Relaxed crystal structures

BeCoCl4 (I-4), relaxed in r2SCAN+U:
{"group": "I-4", "cell": {"a": 5.489, "c": 9.432}, "sites": [["Co", "2a", 0, 0, 0], ["Be", "2c", 0, 0.5, 0.25], ["Cl", "8g", 0.2145, 0.2785, 0.1308]]}

MgCoCl4 (P2/m), relaxed in r2SCAN+U:
{"group": "P2/m", "cell": {"a": 6.244, "b": 3.61, "c": 6.396, "beta": 108.94}, "sites": [["Mg", "1a", 0, 0, 0], ["Co", "1e", 0.5, 0.5, 0], ["Cl", "2m", 0.264, 0, 0.7787], ["Cl", "2n", 0.2448, 0.5, 0.2243]]}

Na2CoCl4 (Fd-3m), relaxed in r2SCAN+U:
{"group": "Fd-3m", "origin": 2, "cell": {"a": 10.958}, "sites": [["Co", "8a", 0.125, 0.125, 0.125], ["Na", "16d", 0.5, 0.5, 0.5], ["Cl", "32e", 0.2464, 0.2464, 0.2464]]}

CoAlCl5 (C2/c), relaxed in r2SCAN+U:
{"group": "C2/c", "cell": {"a": 8.178, "b": 10.934, "c": 8.678, "beta": 113.23}, "sites": [["Co", "4b", 0, 0.5, 0], ["Al", "4e", 0, 0.1923, 0.25], ["Cl", "8f", 0.1828, 0.0768, 0.4431], ["Cl", "8f", 0.1395, 0.3019, 0.1352], ["Cl", "4e", 0, 0.5839, 0.25]]}

K2CoCl4 (P21/m), relaxed in r2SCAN+U:
{"group": "P2_1/m", "cell": {"a": 7.006, "b": 7.035, "c": 8.671, "beta": 108.78}, "sites": [["K", "2e", 0.2228, 0.75, 0.9291], ["K", "2e", 0.2906, 0.75, 0.4507], ["Co", "2e", 0.2727, 0.25, 0.7033], ["Cl", "2e", 0.0954, 0.25, 0.4322], ["Cl", "2e", 0.0755, 0.25, 0.8661], ["Cl", "4f", 0.4909, 0.0003, 0.7621]]}

SrCoCl4 (I41/a), relaxed in r2SCAN+U:
{"group": "I4_1/a", "origin": 2, "cell": {"a": 6.529, "c": 14.36}, "sites": [["Co", "4a", 0, 0.25, 0.125], ["Sr", "4b", 0, 0.25, 0.625], ["Cl", "16f", 0.158, -0.0082, 0.2071]]}
